Relaxed structures from a DFT study of these cases:
- (cyclopentadienyl)tris(dimethylamido)hafnium adsorbed on a full inhibitor layer of ethanol (bound by EtOH → C2H5O* + ½ H2; 5.7 per nm²) on bare Ru(0001)
- the reaction HfCp(NMe2)3 → C11H22HfN3* + H* (by C-H scission; HfCp(NMe2)3 = (cyclopentadienyl)tris(dimethylamido)hafnium) at a full inhibitor layer of ethanol (bound by EtOH → C2H5O* + ½ H2; 5.7 per nm²) on bare Ru(0001)
- the reaction [C2H5O]* + HfCp(NMe2)3 → NMe2* + [C2H5O]Hf(C5H5)(NMe2)2 (HfCp(NMe2)3 = (cyclopentadienyl)tris(dimethylamido)hafnium) at a full inhibitor layer of ethanol (bound by EtOH → C2H5O* + ½ H2; 5.7 per nm²) on bare Ru(0001)
- the reaction HfCp(NMe2)3 → Hf(C5H5)(NMe2)2* + NMe2* (HfCp(NMe2)3 = (cyclopentadienyl)tris(dimethylamido)hafnium) at a full inhibitor layer of ethanol (bound by EtOH → C2H5O* + ½ H2; 5.7 per nm²) on bare Ru(0001)
- (cyclopentadienyl)tris(dimethylamido)hafnium adsorbed on a full inhibitor layer of ethanol (bound by EtOH → C2H5O* + ½ H2; 5.7 per nm²), less one molecule per cell, on bare Ru(0001)
- the reaction [C2H5O]* + HfCp(NMe2)3 → NMe2* + [C2H5O]Hf(C5H5)(NMe2)2 (HfCp(NMe2)3 = (cyclopentadienyl)tris(dimethylamido)hafnium) at a full inhibitor layer of ethanol (bound by EtOH → C2H5O* + ½ H2; 5.7 per nm²), less one molecule per cell, on bare Ru(0001)
- the reaction HfCp(NMe2)3 → C11H22HfN3* + H* (by C-H scission; HfCp(NMe2)3 = (cyclopentadienyl)tris(dimethylamido)hafnium) at a full inhibitor layer of ethanol (bound by EtOH → C2H5O* + ½ H2; 5.7 per nm²), less one molecule per cell, on bare Ru(0001)
- the reaction HfCp(NMe2)3 → Hf(C5H5)(NMe2)2* + NMe2* (HfCp(NMe2)3 = (cyclopentadienyl)tris(dimethylamido)hafnium) at a full inhibitor layer of ethanol (bound by EtOH → C2H5O* + ½ H2; 5.7 per nm²), less one molecule per cell, on bare Ru(0001)

They can include metastable forms and reference structures, such as a clean host or a free molecule. Learned potentials proposed many of the starting structures, and made any amorphous part.

A slab (C16H41NO7Ru100), relaxed in r2SCAN+rVV10 with the first 50 atoms held:
165
Lattice="13.485 0 0 -6.7425 11.6784 0 0 0 30" pbc="T T F"
Ru 0 1.557 6
Ru 2.697 1.557 6
Ru 5.394 1.557 6
Ru 8.091 1.557 6
Ru 10.788 1.557 6
Ru -1.349 3.893 6
Ru 1.348 3.893 6
Ru 4.045 3.893 6
Ru 6.742 3.893 6
Ru 9.439 3.893 6
Ru -2.697 6.229 6
Ru 0 6.229 6
Ru 2.697 6.229 6
Ru 5.394 6.229 6
Ru 8.091 6.229 6
Ru -4.046 8.564 6
Ru -1.349 8.564 6
Ru 1.348 8.564 6
Ru 4.045 8.564 6
Ru 6.742 8.564 6
Ru -5.394 10.9 6
Ru -2.697 10.9 6
Ru 0 10.9 6
Ru 2.697 10.9 6
Ru 5.394 10.9 6
Ru 1.348 0.779 8.126
Ru 4.045 0.779 8.126
Ru 6.742 0.779 8.126
Ru 9.439 0.779 8.126
Ru 12.136 0.779 8.126
Ru 0 3.114 8.126
Ru 2.697 3.114 8.126
Ru 5.394 3.114 8.126
Ru 8.091 3.114 8.126
Ru 10.788 3.114 8.126
Ru -1.349 5.45 8.126
Ru 1.348 5.45 8.126
Ru 4.045 5.45 8.126
Ru 6.742 5.45 8.126
Ru 9.439 5.45 8.126
Ru -2.697 7.786 8.126
Ru 0 7.786 8.126
Ru 2.697 7.786 8.126
Ru 5.394 7.786 8.126
Ru 8.091 7.786 8.126
Ru -4.046 10.121 8.126
Ru -1.349 10.121 8.126
Ru 1.348 10.121 8.126
Ru 4.045 10.121 8.126
Ru 6.742 10.121 8.126
Ru 0.012 1.555 10.24
Ru 8.101 1.567 10.233
Ru -1.347 3.904 10.243
Ru 4.052 3.897 10.223
Ru -4.065 8.558 10.248
Ru -2.691 10.897 10.216
Ru -0.005 10.89 10.24
Ru 2.712 10.896 10.245
Ru 2.691 1.559 10.269
Ru 5.39 1.573 10.278
Ru 10.782 1.556 10.25
Ru 1.35 3.896 10.271
Ru 6.74 3.884 10.265
Ru 9.436 3.896 10.264
Ru -2.699 6.216 10.252
Ru 0.007 6.23 10.253
Ru 2.699 6.227 10.277
Ru 5.394 6.239 10.254
Ru 8.099 6.245 10.254
Ru -1.33 8.566 10.266
Ru 1.353 8.557 10.264
Ru 4.049 8.575 10.27
Ru 6.75 8.557 10.255
Ru -5.392 10.9 10.252
Ru 5.385 10.896 10.271
Ru 4.051 0.733 12.299
Ru 1.333 0.759 12.347
Ru 6.788 0.785 12.283
Ru 9.392 0.773 12.305
Ru 12.115 0.821 12.28
Ru -0.034 3.092 12.289
Ru 2.715 3.121 12.3
Ru 5.39 3.133 12.333
Ru 8.086 3.15 12.298
Ru 10.801 3.122 12.324
Ru 4.067 5.439 12.321
Ru 6.778 5.446 12.289
Ru 9.442 5.4 12.293
Ru -1.356 5.48 12.31
Ru 5.394 7.746 12.285
Ru -2.676 7.753 12.27
Ru -0.018 7.81 12.296
Ru 2.729 7.776 12.312
Ru -4.003 10.128 12.267
Ru -1.365 10.114 12.31
Ru 6.757 10.106 12.291
Ru 1.313 10.159 12.292
Ru 1.308 5.471 12.35
Ru 8.12 7.753 12.433
Ru 4.044 10.1 12.364
O -1.331 2.371 13.849
O 3.975 3.897 13.817
O -2.691 10.812 13.833
O 8.058 0.04 13.861
H 7.199 10.243 14.249
O 1.218 0.516 14.343
O 1.282 5.69 14.336
H -0.796 5.467 14.449
N 8.301 7.698 14.394
H 3.182 8.006 14.357
O 4.04 9.921 14.362
H -3.074 7.751 14.516
H 5.996 11.551 14.54
H -0.263 7.902 14.711
H 6.249 7.838 14.797
C -6.45 11.262 14.766
C 3.187 8.991 14.935
H 2.139 9.333 14.929
H 6.52 1.851 15.128
C 0.105 5.794 15.057
C -3.952 7.359 15.063
H 8.204 2.342 15.21
C 3.807 3.936 15.242
H 9.672 6.268 15.157
C -2.762 10.583 15.247
C 7.9 0.206 15.267
C -1.254 2.424 15.274
C 7.175 7.509 15.279
H 2.805 4.335 15.427
H -3.68 10.02 15.435
H 4.773 5.829 15.48
H -1.91 9.952 15.525
H 11.113 0.595 15.559
C 7.479 1.62 15.598
H -0.266 2.044 15.554
H 10.153 2.081 15.624
H 3.867 2.906 15.6
H -1.319 3.476 15.567
H 5.865 4.437 15.601
H 7.06 6.453 15.562
C -0.148 7.202 15.557
H 0.397 11.165 15.6
H 3.104 0.792 15.691
H 2.109 11.626 15.743
H 4.884 0.77 15.798
C 11.108 1.634 15.899
C 4.869 4.808 15.857
H 0.135 5.093 15.908
C 3.972 0.208 16.001
H -3.922 7.793 16.075
H -1.062 7.251 16.157
H 0.694 7.548 16.159
H 7.309 8.089 16.204
C 7.133 10.968 16.256
H 4.645 8.278 16.361
C 3.619 8.65 16.352
H -5.397 10.511 16.518
H 6.321 10.302 16.554
H 7.393 1.754 16.68
H 0.296 0.225 16.813
H 2.969 7.885 16.782
H 4.767 4.825 16.945
H 11.198 1.649 16.989
H 3.573 9.546 16.976
H 3.912 0.022 17.077

A molecule (C11H22HfN2O), relaxed in r2SCAN+rVV10:
37
C11H22HfN2O
C -1.492 -0.285 -3.606
C -0.125 -0.669 -3.072
O 0.08 -0.153 -1.791
H -2.279 -0.685 -2.963
H -1.639 -0.678 -4.614
H -1.596 0.801 -3.639
H -0.025 -1.764 -3.056
H 0.657 -0.287 -3.74
Hf 0.097 -0.188 0.143
C -1.698 -1.905 0.386
C -0.542 -2.643 0.03
C 0.385 -2.537 1.085
C -0.197 -1.738 2.103
C -1.49 -1.358 1.675
H -2.583 -1.78 -0.22
H -0.388 -3.167 -0.902
H 1.373 -2.972 1.106
H 0.263 -1.464 3.04
H -2.184 -0.739 2.222
C 2.585 1.278 0.021
N 1.999 0.175 0.769
C 2.956 -0.377 1.695
H 1.865 1.701 -0.687
H 2.899 2.093 0.69
H 3.466 0.958 -0.553
H 3.308 0.384 2.408
H 2.523 -1.195 2.269
H 3.848 -0.762 1.177
C -0.537 2.412 1.76
N -0.819 1.575 0.618
C -2.072 1.93 -0.01
H -1.309 2.322 2.543
H 0.424 2.143 2.202
H -0.495 3.475 1.477
H -2.265 1.296 -0.88
H -2.064 2.972 -0.364
H -2.929 1.829 0.677
